Relaxed structures from a DFT study of interstitial H in amorphous In-Ga oxide (In:Ga = 1:2)

They can include metastable forms and reference structures, such as a clean host or a free molecule. Learned potentials proposed many of the starting structures, and made any amorphous part.

A periodic cell (Ga48HIn24O108, charge +1), relaxed in r2SCAN:
181
Lattice="13.0972 0 0 0 13.0972 0 0 0 13.0972" pbc="T T T"
O 10.648 9.472 0.081
O 0.761 6.061 0.195
O 3.135 9.009 0.34
Ga 10.245 11.256 0.326
O 8.359 10.866 0.416
Ga 13.025 1.91 0.6
O 0.659 10.561 0.555
In 4.529 0.129 0.733
O 11.169 12.833 0.684
Ga 2.762 3.444 0.786
O 3.554 5.476 0.827
O 6.638 5.782 1.011
O 5.708 11.502 1.029
O 6.259 1.403 1.232
Ga 8.494 6.165 1.341
O 12.758 8.241 1.292
O 3.29 1.708 1.369
Ga 11.083 4.2 1.429
O 0.692 0.582 1.594
O 11.529 2.437 1.596
O 9.123 7.979 1.693
O 9.323 4.55 1.798
In 9.911 1.086 1.862
H 6.158 5.811 1.855
Ga 0.063 6.548 1.944
Ga 7.133 10.813 1.919
In 12.83 11.866 2.016
In 1.732 9.169 2.067
O 3.248 12.263 2.327
In 11.004 8.846 2.357
O 10.899 10.962 2.377
Ga 2.261 0.704 2.51
O 12.522 4.877 2.479
O 6.776 9.081 2.466
O 2.5 4.006 2.607
Ga 3.084 5.792 2.605
O 1.746 7.059 2.575
Ga 6.633 2.071 2.864
O 8.458 2.016 3.071
O 3.451 9.432 3.24
O 8.053 11.812 3.217
O 6.563 3.862 3.272
O 8.115 6.285 3.286
O 11.766 7.209 3.418
Ga 8.204 8.242 3.387
O 0.62 10.37 3.363
Ga 8.365 4.431 3.519
O 4.614 6.344 3.481
Ga 3.761 11.18 3.711
O 10.223 0.287 3.81
In 5.165 8.413 3.768
Ga 9.884 11.517 3.922
O 9.58 9.433 4.031
O 0.021 12.79 4.034
O 5.814 0.897 4.078
O 5.521 11.012 4.073
O 2.59 1.277 4.211
Ga 13.044 4.506 4.223
O 0.422 2.735 4.291
Ga 2.298 3.198 4.318
Ga 6.692 12.314 4.406
O 9.653 3.813 4.601
Ga 9.376 1.846 4.765
In 5.378 4.8 4.793
Ga 12.616 1.239 4.896
O 1.667 4.968 4.878
O 7.041 7.985 4.87
Ga 0.896 11.391 4.889
Ga 4.24 1.359 5.045
O 4.053 3.209 4.964
Ga 11.288 6.82 5.124
O 2.741 11.622 5.236
O 11.105 2.091 5.494
O 11.939 5.137 5.542
O 7.243 4.928 5.736
O 10.64 11.373 5.698
O 9.621 7.202 5.787
O 4.876 8.931 5.84
Ga 7.927 6.59 5.853
O 2.037 7.956 6.072
O 7.301 12.553 6.083
O 8.142 2.015 6.158
Ga 10.773 3.798 6.217
O 11.942 8.211 6.167
In 10.045 9.359 6.211
O 4.52 5.811 6.399
O 4.558 0.296 6.517
Ga 6.578 9.033 6.511
O 8.08 10.088 6.51
O 0.502 10.576 6.487
O 12.952 0.453 6.575
In 2.478 5.905 6.569
Ga 0.486 8.751 6.619
Ga 6.582 1.031 6.821
O 5.853 2.732 6.926
Ga 3.484 8.777 6.952
Ga 3.334 12.059 7.008
Ga 11.389 12.509 6.977
O 2.348 2.319 7.056
Ga 7.635 3.633 7.206
O 9.406 4.543 7.248
O 7.198 7.466 7.375
Ga 7.469 11.462 7.669
O 10.379 0.732 7.761
Ga 1.164 1.154 7.755
O 11.788 3.338 7.88
O 3.438 10.375 7.891
In 4.089 2.838 8.017
O 1.942 12.612 8.089
O 1.413 5.151 8.189
O 6.242 10.104 8.241
In 5.496 6.22 8.294
O 3.574 7.491 8.294
O 10.093 9.115 8.323
O 6.686 0.038 8.43
O 11.67 5.972 8.449
O 0.627 8.726 8.529
O 11.871 11.633 8.53
O 7.127 4.929 8.63
Ga 12.847 4.59 8.722
In 0.701 10.962 8.691
Ga 9.904 5.358 8.782
Ga 11.482 1.77 8.855
O 7.972 2.595 8.859
O 4.163 4.724 8.949
In 8.198 8.322 9.147
O 8.723 11.688 9.068
In 8.743 0.741 9.161
O 0.167 1.5 9.287
In 11.621 7.864 9.292
Ga 4.861 10.511 9.438
O 4.195 12.284 9.554
O 4.849 1.903 9.679
Ga 2.529 4.888 9.731
O 9.609 6.914 9.783
O 6.465 7.393 9.807
In 2.264 8.134 9.813
In 10.46 10.735 9.803
Ga 5.68 0.263 10.114
Ga 7.72 3.938 10.082
O 2.367 3.15 10.221
O 10.374 1.466 10.294
O 9.536 4.457 10.399
O 12.987 4.088 10.53
O 11.964 9.526 10.501
O 4.12 9.174 10.579
O 1.586 11.085 10.57
O 1.889 6.25 10.734
O 8.716 9.538 10.838
Ga 2.804 12.445 10.782
O 7.466 0.418 10.925
Ga 0.799 2.286 10.958
O 5.941 11.12 10.974
Ga 3.76 2.155 11.17
Ga 5.486 7.925 11.174
O 2.264 0.975 11.343
O 11.831 6.799 11.3
In 7.922 11.468 11.319
Ga 10.12 5.841 11.559
O 4.467 6.513 11.643
O 10.07 11.988 11.589
O 6.888 3.715 11.711
O 1.345 8.61 11.665
O 5.075 0.835 11.925
Ga 12.905 5.286 11.946
Ga 10.691 0.75 11.972
O 12.469 1.427 12.013
In 12.424 8.676 12.349
Ga 1.929 10.299 12.342
O 3.329 11.621 12.438
In 7.159 1.768 12.51
O 4.031 3.404 12.489
O 8.828 6.589 12.611
O 6.376 8.713 12.569
In 5.365 4.954 12.655
In 2.606 6.957 12.691
In 4.898 10.209 12.725
O 11.264 4.845 12.821
In 8.552 8.696 12.79
O 9.2 1.392 13.015
O 1.111 3.16 13.002

A periodic cell (Ga48HIn24O108, charge -1), relaxed in r2SCAN:
181
Lattice="13.0972 0 0 0 13.0972 0 0 0 13.0972" pbc="T T T"
O 10.636 9.493 0.067
Ga 10.358 11.311 0.114
O 0.764 6.039 0.226
O 8.471 11.123 0.244
Ga 13.083 1.88 0.524
O 3.164 8.906 0.451
O 0.755 10.494 0.532
In 4.546 13.022 0.559
Ga 2.814 3.341 0.748
O 11.276 12.795 0.651
O 3.534 5.38 0.966
Ga 8.427 6.106 0.96
O 6.697 5.733 1.094
O 6.367 1.283 1.194
In 5.143 9.332 1.166
O 5.726 11.406 1.175
O 3.389 1.589 1.278
Ga 11.071 4.223 1.346
O 12.729 8.217 1.281
O 0.741 0.541 1.516
O 11.571 2.469 1.484
O 9.092 7.799 1.61
In 10.04 1.053 1.823
O 9.316 4.661 1.752
Ga 7.42 11.141 1.787
Ga 0.023 6.539 1.966
In 12.91 11.794 2.003
H 5.235 7.605 2.107
In 1.753 9.095 2.1
O 7.092 9.395 2.2
In 10.945 8.79 2.324
Ga 2.329 0.609 2.419
O 12.466 4.862 2.444
O 11.007 10.889 2.396
O 3.328 12.165 2.35
O 2.309 3.779 2.559
O 1.719 6.979 2.633
Ga 2.923 5.537 2.735
Ga 6.704 2.002 2.816
O 8.527 1.745 3.113
O 3.679 9.45 3.074
O 8.255 11.969 3.235
Ga 8.14 8.3 3.27
O 6.662 3.749 3.397
Ga 8.322 4.628 3.41
O 11.708 7.175 3.408
O 0.7 10.25 3.395
O 10.728 0.285 3.673
O 8.175 6.419 3.719
Ga 3.936 11.152 3.767
In 4.919 7.92 3.913
Ga 10.088 11.588 3.879
O 5.855 0.829 4.019
O 4.154 5.971 4.047
O 9.568 9.362 3.984
O 0.187 12.69 3.961
O 2.52 1.094 4.176
O 0.259 2.596 4.242
Ga 12.941 4.382 4.164
Ga 2.165 2.989 4.325
O 5.635 10.987 4.364
Ga 6.818 12.313 4.429
O 9.563 3.962 4.535
Ga 12.325 1.065 4.652
O 4.006 3.002 4.708
O 6.895 8.209 4.746
Ga 9.224 2.124 4.788
O 1.569 4.804 4.808
Ga 4.215 1.196 4.914
Ga 1.026 11.338 4.869
In 5.367 4.458 5.04
Ga 11.173 6.816 5.112
O 2.859 11.514 5.259
O 10.947 2.129 5.453
O 11.904 5.14 5.486
Ga 7.844 6.714 5.656
O 10.627 11.392 5.678
O 7.112 5.067 5.929
O 4.704 8.688 5.857
O 9.582 7.206 5.977
O 1.957 7.863 6.042
O 11.888 8.22 6.109
O 7.439 12.691 6.073
O 8.063 2.16 6.2
Ga 10.803 3.812 6.226
In 9.98 9.372 6.169
O 12.843 0.513 6.421
In 2.404 5.812 6.43
Ga 6.428 9.169 6.407
O 0.515 10.531 6.436
O 4.609 0.277 6.455
Ga 0.426 8.715 6.589
O 8.036 10.103 6.551
Ga 6.518 1.117 6.785
O 4.32 5.184 6.767
O 2.334 2.441 6.937
O 5.785 2.838 6.87
Ga 3.338 8.743 6.997
Ga 11.403 12.521 6.962
Ga 3.392 12.072 7.058
O 9.435 4.499 7.246
Ga 7.612 3.755 7.275
O 7.056 7.575 7.285
Ga 1.118 1.24 7.551
Ga 7.421 11.55 7.622
O 10.392 0.746 7.755
O 11.875 3.36 7.815
O 3.17 10.339 7.894
O 5.928 10.38 7.901
O 1.866 12.69 7.855
In 4.048 3.091 8.015
O 1.48 5.183 8.21
O 3.528 7.431 8.291
O 10.111 9.167 8.285
O 6.7 0.153 8.377
O 11.718 5.989 8.417
In 5.493 6.283 8.381
O 0.604 8.691 8.508
O 11.945 11.624 8.47
In 0.816 10.983 8.603
Ga 12.903 4.615 8.709
O 7.233 5.107 8.724
Ga 9.925 5.413 8.711
Ga 11.516 1.806 8.802
O 7.906 2.692 8.88
O 8.727 11.745 8.99
In 8.729 0.834 9.099
In 8.2 8.322 9.058
O 0.205 1.524 9.181
In 11.66 7.912 9.244
O 4.36 4.786 9.37
Ga 4.778 10.589 9.387
O 4.031 12.339 9.382
O 4.812 1.892 9.558
O 9.657 6.973 9.685
In 10.484 10.778 9.708
Ga 2.6 4.956 9.774
O 6.382 7.665 9.809
In 2.261 8.144 9.832
Ga 5.663 0.222 10.037
O 2.389 3.184 10.118
Ga 7.772 4.025 10.136
O 10.373 1.604 10.227
O 9.617 4.513 10.345
O 12.998 4.098 10.511
O 4.039 9.257 10.478
O 11.935 9.547 10.512
O 1.566 11.101 10.542
O 6.02 11.418 10.539
O 1.879 6.252 10.804
O 8.703 9.588 10.786
Ga 2.775 12.468 10.779
O 7.555 0.5 10.886
Ga 0.848 2.297 10.877
Ga 3.819 2.21 11.092
O 11.918 6.849 11.244
Ga 5.41 8.19 11.233
In 7.924 11.528 11.191
O 2.297 1.038 11.291
Ga 10.217 5.92 11.444
O 10.188 12.07 11.446
O 1.439 8.632 11.709
O 5.122 0.868 11.845
O 6.968 3.755 11.757
Ga 10.714 0.832 11.868
O 12.501 1.429 11.931
Ga 12.961 5.332 11.904
O 4.536 6.7 11.851
In 12.508 8.771 12.346
O 4.068 3.471 12.43
O 8.846 6.692 12.352
Ga 2.144 10.285 12.357
O 3.356 11.683 12.391
In 7.191 1.787 12.471
O 6.401 8.897 12.602
O 11.275 4.923 12.771
In 5.421 5.029 12.796
In 2.632 6.878 12.774
In 8.543 8.778 12.764
O 1.168 3.123 12.926
O 9.284 1.415 12.998

A periodic cell (Ga48HIn24O108, charge -1), relaxed in HSE06:
181
Lattice="13.0972 0 0 0 13.0972 0 0 0 13.0972" pbc="T T T"
O 10.627 9.507 0.067
Ga 10.343 11.315 0.094
O 0.77 6.034 0.199
O 8.461 11.128 0.241
O 3.167 8.888 0.444
Ga 13.074 1.854 0.529
O 0.758 10.473 0.55
In 4.539 12.992 0.573
Ga 2.816 3.314 0.738
O 11.261 12.774 0.674
O 3.527 5.399 0.903
Ga 8.432 6.113 0.97
O 6.711 5.707 1.08
In 5.16 9.309 1.149
O 6.376 1.285 1.206
O 5.723 11.38 1.167
O 3.372 1.564 1.265
Ga 11.073 4.225 1.349
O 12.688 8.193 1.256
O 0.727 0.521 1.528
O 11.567 2.472 1.477
O 9.1 7.8 1.612
In 10.05 1.054 1.833
O 9.327 4.674 1.764
Ga 7.416 11.137 1.794
Ga 0.028 6.539 1.944
In 12.907 11.777 2.016
H 5.252 7.638 2.096
In 1.769 9.092 2.095
O 7.114 9.39 2.187
In 10.943 8.782 2.332
O 3.327 12.166 2.345
Ga 2.322 0.595 2.417
O 12.463 4.876 2.448
O 11.034 10.868 2.436
O 2.352 3.809 2.537
O 1.719 6.987 2.604
Ga 2.953 5.575 2.66
Ga 6.72 2.006 2.821
O 8.539 1.736 3.125
O 3.675 9.446 3.077
O 8.256 11.968 3.24
Ga 8.145 8.303 3.276
O 6.67 3.749 3.395
Ga 8.323 4.635 3.416
O 11.735 7.196 3.423
O 0.726 10.255 3.381
O 10.747 0.281 3.669
O 8.17 6.422 3.713
Ga 3.937 11.15 3.752
O 4.217 5.987 3.915
In 4.924 7.943 3.924
Ga 10.097 11.59 3.885
O 5.857 0.862 4.039
O 9.57 9.352 3.989
O 0.203 12.694 3.973
O 2.555 1.145 4.144
O 0.265 2.608 4.229
Ga 12.943 4.394 4.17
Ga 2.179 3.025 4.275
O 5.641 11.021 4.31
Ga 6.819 12.338 4.431
O 9.557 3.964 4.541
Ga 12.333 1.072 4.656
O 6.893 8.201 4.745
Ga 9.214 2.138 4.8
O 3.986 3.053 4.796
O 1.569 4.806 4.821
Ga 4.224 1.242 4.934
Ga 1.029 11.327 4.862
In 5.367 4.517 5.002
Ga 11.191 6.834 5.117
O 2.858 11.533 5.235
O 10.941 2.135 5.453
O 11.893 5.141 5.481
Ga 7.853 6.709 5.653
O 10.62 11.391 5.686
O 4.715 8.75 5.847
O 7.128 5.054 5.907
O 9.589 7.215 5.953
O 1.961 7.855 6.078
O 11.891 8.225 6.138
O 7.408 12.699 6.086
O 8.04 2.17 6.198
Ga 10.792 3.82 6.227
In 9.967 9.37 6.171
O 12.825 0.521 6.436
In 2.413 5.803 6.44
Ga 6.449 9.162 6.416
O 0.538 10.524 6.433
O 4.583 0.295 6.466
O 8.036 10.125 6.528
O 4.403 5.482 6.615
Ga 0.433 8.714 6.606
Ga 6.517 1.126 6.809
O 5.763 2.84 6.907
O 2.334 2.408 7.021
Ga 3.362 8.734 7.001
Ga 3.373 12.065 7.025
Ga 11.39 12.522 6.97
Ga 7.598 3.763 7.276
O 9.428 4.507 7.252
O 7.092 7.579 7.28
Ga 1.098 1.215 7.581
Ga 7.421 11.55 7.628
O 10.385 0.737 7.779
O 11.848 3.369 7.833
O 3.207 10.349 7.874
O 5.966 10.356 7.932
O 1.859 12.669 7.858
In 4.041 2.95 8.069
O 1.465 5.16 8.186
In 5.489 6.285 8.335
O 3.536 7.468 8.325
O 10.089 9.163 8.289
O 6.699 0.152 8.394
O 11.713 5.992 8.44
O 0.597 8.709 8.523
O 11.937 11.605 8.464
In 0.805 10.982 8.604
Ga 12.893 4.615 8.711
O 7.2 5.088 8.724
Ga 9.926 5.404 8.718
Ga 11.499 1.812 8.812
O 7.917 2.688 8.874
O 8.727 11.75 8.997
In 8.718 0.831 9.119
In 8.194 8.312 9.073
O 0.186 1.533 9.197
O 4.301 4.747 9.192
In 11.638 7.914 9.244
Ga 4.78 10.588 9.383
O 4.032 12.331 9.417
O 4.832 1.866 9.627
Ga 2.588 4.942 9.738
O 9.648 6.968 9.68
In 10.475 10.774 9.703
O 6.372 7.652 9.78
In 2.263 8.169 9.831
Ga 5.666 0.19 10.072
Ga 7.757 4.012 10.13
O 10.359 1.608 10.234
O 2.403 3.188 10.176
O 9.595 4.523 10.349
O 13.016 4.111 10.514
O 4.048 9.259 10.484
O 11.898 9.53 10.518
O 1.56 11.085 10.533
O 6.029 11.406 10.546
O 1.921 6.269 10.759
O 8.694 9.586 10.793
Ga 2.768 12.445 10.792
O 7.554 0.489 10.907
Ga 0.852 2.296 10.896
Ga 3.819 2.176 11.143
O 11.898 6.846 11.245
Ga 5.414 8.172 11.213
In 7.924 11.519 11.191
O 2.291 1.019 11.284
Ga 10.2 5.924 11.445
O 10.188 12.074 11.438
O 6.959 3.729 11.749
O 1.424 8.627 11.707
O 4.553 6.675 11.823
O 5.122 0.834 11.882
Ga 10.7 0.838 11.871
O 12.487 1.423 11.938
Ga 12.93 5.336 11.905
In 12.492 8.765 12.343
O 8.852 6.705 12.366
Ga 2.137 10.266 12.37
O 3.33 11.671 12.406
In 7.187 1.776 12.486
O 4.099 3.444 12.462
O 6.406 8.867 12.589
In 2.634 6.877 12.726
O 11.262 4.92 12.771
In 5.424 5.028 12.801
In 8.543 8.782 12.773
O 1.169 3.084 12.937
O 9.283 1.404 13.014

A periodic cell (Ga48In24O108), relaxed in r2SCAN:
180
Lattice="13.0972 0 0 0 13.0972 0 0 0 13.0972" pbc="T T T"
O 10.622 9.428 0.102
O 0.727 6.035 0.192
Ga 10.345 11.246 0.194
O 8.458 11.02 0.356
Ga 0 1.836 0.533
O 3.171 8.818 0.453
O 0.767 10.434 0.561
In 4.519 13 0.602
O 11.281 12.741 0.683
Ga 2.814 3.274 0.759
O 3.44 5.333 0.832
Ga 8.399 6.089 0.98
O 6.655 5.795 1.133
In 5.076 9.412 1.113
O 5.753 11.409 1.113
O 6.361 1.276 1.243
O 3.351 1.52 1.32
O 12.706 8.186 1.314
Ga 11.089 4.192 1.387
O 0.757 0.497 1.514
O 11.594 2.439 1.51
O 9.02 7.784 1.652
O 9.326 4.66 1.773
In 10.074 1.012 1.868
Ga 7.36 11.054 1.901
Ga 0.004 6.51 1.973
In 12.939 11.754 2.025
In 1.768 9.04 2.095
O 6.925 9.279 2.216
In 10.888 8.729 2.344
O 11.05 10.826 2.437
O 3.288 12.062 2.384
Ga 2.309 0.533 2.5
O 12.499 4.828 2.486
O 2.385 3.761 2.586
Ga 2.915 5.542 2.602
O 1.698 6.949 2.651
Ga 6.754 2 2.836
O 3.842 9.271 3.057
O 8.563 1.701 3.168
Ga 8.038 8.259 3.308
O 8.291 11.95 3.251
O 6.712 3.755 3.364
Ga 8.365 4.63 3.419
O 4.477 5.993 3.428
O 11.676 7.132 3.428
O 0.791 10.232 3.414
O 10.82 0.22 3.679
O 8.137 6.397 3.772
Ga 3.984 11.054 3.772
Ga 10.105 11.543 3.892
O 0.338 12.729 3.948
O 9.487 9.333 3.983
O 5.905 0.918 4.112
O 5.742 11.07 4.115
O 2.646 1.17 4.184
Ga 13 4.407 4.239
O 0.304 2.611 4.304
Ga 2.202 3.031 4.378
In 4.722 7.79 4.365
Ga 6.871 12.384 4.45
O 9.553 3.966 4.585
Ga 12.353 1.058 4.652
Ga 9.22 2.127 4.841
In 5.393 4.632 4.83
O 6.801 8.151 4.808
O 1.649 4.85 4.872
Ga 1.084 11.334 4.88
Ga 4.289 1.307 4.988
O 4.008 3.148 4.956
Ga 11.185 6.8 5.149
O 2.925 11.479 5.267
O 10.956 2.127 5.454
O 11.906 5.123 5.534
Ga 7.847 6.678 5.697
O 10.625 11.352 5.691
O 4.692 9.171 5.907
O 7.044 5.054 5.985
O 9.585 7.194 5.995
O 4.529 6.246 6.069
O 2.022 7.91 6.052
O 11.901 8.222 6.121
O 7.403 12.684 6.131
O 8.061 2.159 6.244
In 9.967 9.346 6.185
Ga 10.756 3.815 6.253
O 12.802 0.45 6.413
O 0.545 10.537 6.44
Ga 6.476 9.2 6.459
O 8.047 10.155 6.526
O 4.558 0.353 6.553
In 2.537 5.819 6.57
Ga 0.453 8.714 6.573
Ga 6.548 1.116 6.855
O 2.228 2.38 6.916
O 5.767 2.801 6.958
Ga 3.351 8.819 7.044
Ga 11.36 12.488 6.986
Ga 3.377 12.072 7.068
Ga 7.537 3.736 7.316
O 9.359 4.527 7.256
O 7.114 7.601 7.303
Ga 1.029 1.184 7.545
Ga 7.446 11.543 7.691
O 10.368 0.722 7.786
O 11.771 3.338 7.86
O 1.859 12.685 7.889
In 3.962 2.699 8.005
O 3.176 10.387 7.985
O 1.305 5.215 8.133
O 6.036 10.315 8.064
In 5.507 6.355 8.205
O 3.546 7.486 8.3
O 10.084 9.172 8.312
O 6.704 0.131 8.441
O 3.951 4.824 8.363
O 11.632 5.991 8.421
O 0.594 8.697 8.504
O 11.934 11.609 8.498
In 0.806 10.973 8.618
Ga 12.791 4.609 8.71
Ga 9.852 5.427 8.723
Ga 11.479 1.778 8.85
O 7.059 5.042 8.773
O 7.923 2.683 8.915
In 8.17 8.363 9.123
O 8.739 11.735 9.056
In 8.722 0.819 9.162
O 0.183 1.528 9.192
In 11.631 7.904 9.244
Ga 4.796 10.589 9.465
O 4.055 12.353 9.454
Ga 2.525 4.918 9.56
O 4.897 1.911 9.654
O 9.603 6.976 9.718
O 6.338 7.644 9.77
In 2.249 8.174 9.818
In 10.487 10.764 9.761
Ga 5.691 0.187 10.126
O 2.48 3.185 10.089
Ga 7.725 4.002 10.17
O 10.367 1.556 10.288
O 9.564 4.511 10.353
O 13.031 4.077 10.506
O 4.023 9.247 10.531
O 11.926 9.507 10.543
O 1.555 11.08 10.568
O 1.972 6.234 10.666
O 6.019 11.403 10.65
O 8.679 9.575 10.848
Ga 2.772 12.444 10.819
Ga 0.863 2.294 10.879
O 7.558 0.486 10.952
Ga 3.844 2.163 11.157
O 11.888 6.794 11.244
Ga 5.385 8.117 11.219
O 2.297 1.036 11.28
In 7.928 11.515 11.286
Ga 10.174 5.91 11.451
O 10.159 12.02 11.522
O 1.424 8.58 11.719
O 6.96 3.738 11.811
O 4.54 6.582 11.757
O 5.117 0.828 11.904
Ga 10.721 0.779 11.927
O 12.507 1.397 11.944
Ga 12.891 5.261 11.934
Ga 2.11 10.254 12.349
O 8.823 6.674 12.383
In 12.482 8.694 12.371
O 3.329 11.647 12.432
In 7.203 1.773 12.534
O 4.119 3.389 12.492
O 6.34 8.803 12.626
In 2.606 6.816 12.652
O 11.234 4.872 12.792
In 8.494 8.752 12.811
O 1.173 3.092 12.922
In 5.412 5.004 12.856
O 9.291 1.378 13.057

A periodic cell (Ga48HIn24O108, charge +1), relaxed in r2SCAN:
181
Lattice="13.0972 0 0 0 13.0972 0 0 0 13.0972" pbc="T T T"
O 10.67 9.415 0.067
O 0.758 6.073 0.201
H 6.274 7.657 0.247
O 3.156 8.953 0.341
Ga 10.252 11.204 0.324
Ga 13.043 1.935 0.534
O 8.364 10.8 0.455
O 0.722 10.527 0.612
O 11.195 12.778 0.628
In 4.505 0.182 0.786
Ga 2.729 3.445 0.838
O 3.523 5.462 0.89
O 6.62 6.132 0.907
Ga 8.419 6.11 1.013
O 5.769 11.557 0.967
O 6.267 1.453 1.275
O 12.726 8.189 1.278
O 3.195 1.698 1.42
Ga 11.067 4.222 1.399
O 0.679 0.567 1.475
O 11.525 2.462 1.531
O 9.085 7.81 1.659
O 9.278 4.64 1.76
In 10.03 1.024 1.882
Ga 0.072 6.533 1.972
Ga 7.086 10.852 2.039
In 12.859 11.84 2.008
In 1.768 9.16 2.083
O 10.957 10.858 2.309
O 3.268 12.288 2.339
In 10.992 8.744 2.353
O 6.768 9.056 2.396
O 12.481 4.874 2.471
Ga 2.143 0.65 2.59
O 1.741 7.063 2.614
O 2.414 3.996 2.657
Ga 3.052 5.757 2.662
Ga 6.739 2.071 2.896
O 3.577 9.468 3.142
O 8.518 1.615 3.229
O 8.247 11.85 3.236
O 6.711 3.854 3.3
Ga 8.19 8.239 3.332
O 0.622 10.283 3.399
Ga 8.416 4.602 3.481
O 11.784 7.185 3.488
O 10.875 0.159 3.628
O 4.529 6.312 3.598
Ga 3.929 11.196 3.645
O 8.294 6.38 3.763
In 5.163 8.319 3.769
O 5.747 11.159 3.785
Ga 10.056 11.498 3.865
O 0.463 12.83 3.885
O 9.603 9.358 3.996
O 5.892 0.949 4.126
O 2.636 1.286 4.242
Ga 12.992 4.429 4.206
O 0.316 2.642 4.255
Ga 2.242 3.151 4.384
Ga 6.876 12.414 4.41
Ga 12.401 1.072 4.641
O 9.627 3.858 4.557
In 5.408 4.785 4.823
Ga 1.071 11.359 4.835
Ga 9.236 2.054 4.883
O 4.064 3.236 4.926
O 1.591 4.894 4.933
O 7.005 8.118 4.856
Ga 4.288 1.399 5.019
Ga 11.265 6.814 5.193
O 2.922 11.549 5.197
O 10.979 2.032 5.489
O 11.908 5.099 5.531
Ga 7.944 6.622 5.715
O 10.644 11.36 5.669
O 4.851 9.089 5.802
O 7.17 4.973 5.898
O 9.66 7.183 6.031
O 2.061 7.977 6.047
O 7.294 12.596 6.138
O 11.956 8.226 6.209
In 10.016 9.352 6.204
O 8.051 2.059 6.266
Ga 10.836 3.744 6.263
O 12.879 0.4 6.398
O 4.501 5.841 6.395
O 0.603 10.607 6.442
O 4.572 0.341 6.521
In 2.465 5.921 6.546
Ga 6.56 9.07 6.502
O 8.07 10.125 6.514
Ga 0.51 8.784 6.578
Ga 6.492 1.052 6.875
O 2.271 2.385 6.97
O 5.783 2.767 6.999
Ga 3.497 8.806 6.955
Ga 3.39 12.049 6.97
Ga 11.383 12.492 6.97
Ga 7.574 3.661 7.304
O 9.421 4.391 7.265
O 7.172 7.491 7.328
Ga 1.089 1.149 7.564
Ga 7.465 11.473 7.695
O 10.367 0.699 7.786
O 11.875 3.275 7.852
O 3.429 10.404 7.927
In 3.981 2.857 8.023
O 1.979 12.672 7.977
O 1.422 5.192 8.201
In 5.537 6.216 8.241
O 3.568 7.51 8.283
O 10.077 9.168 8.315
O 6.222 10.135 8.254
O 11.663 5.938 8.382
O 6.659 0.056 8.464
O 0.628 8.764 8.499
O 11.904 11.594 8.499
In 0.779 11.013 8.639
Ga 12.859 4.59 8.706
O 7.207 4.988 8.722
Ga 9.863 5.372 8.705
Ga 11.479 1.741 8.864
O 4.182 4.746 8.939
O 7.87 2.577 8.968
In 8.19 8.317 9.108
O 8.704 11.696 9.1
In 8.724 0.745 9.183
O 0.174 1.401 9.195
In 11.622 7.864 9.182
Ga 4.87 10.462 9.505
O 4.786 1.947 9.688
Ga 2.556 4.909 9.728
O 9.634 6.923 9.69
O 4.283 12.246 9.701
O 6.428 7.449 9.78
In 2.21 8.103 9.789
In 10.472 10.732 9.8
Ga 5.667 0.383 10.1
O 2.374 3.152 10.177
Ga 7.755 3.958 10.171
O 10.367 1.447 10.309
O 9.595 4.444 10.344
O 12.985 4.017 10.493
O 11.912 9.447 10.507
O 4.023 9.121 10.578
O 1.582 11.135 10.563
Ga 0.793 2.226 10.838
O 1.878 6.228 10.753
O 8.69 9.511 10.831
Ga 2.835 12.455 10.857
O 7.412 0.355 10.964
Ga 5.371 7.891 11.108
O 5.976 10.696 11.11
Ga 3.745 2.204 11.214
O 11.931 6.702 11.203
In 7.884 11.426 11.345
O 2.262 0.998 11.352
Ga 10.245 5.814 11.445
O 10.045 11.951 11.584
O 4.46 6.457 11.689
O 1.336 8.609 11.661
O 6.946 3.711 11.812
Ga 10.701 0.706 11.98
O 5.056 0.865 11.957
O 12.482 1.423 11.956
Ga 12.989 5.161 11.971
In 12.415 8.531 12.312
Ga 1.895 10.291 12.318
O 8.943 6.631 12.413
In 7.177 1.744 12.545
O 4.027 3.433 12.543
O 3.306 11.592 12.483
In 2.611 6.921 12.701
O 6.318 8.447 12.707
O 11.287 4.825 12.793
In 5.396 4.966 12.843
In 8.665 8.702 12.768
In 4.85 10.166 12.851
O 1.077 3.26 12.998
O 9.214 1.348 13.059
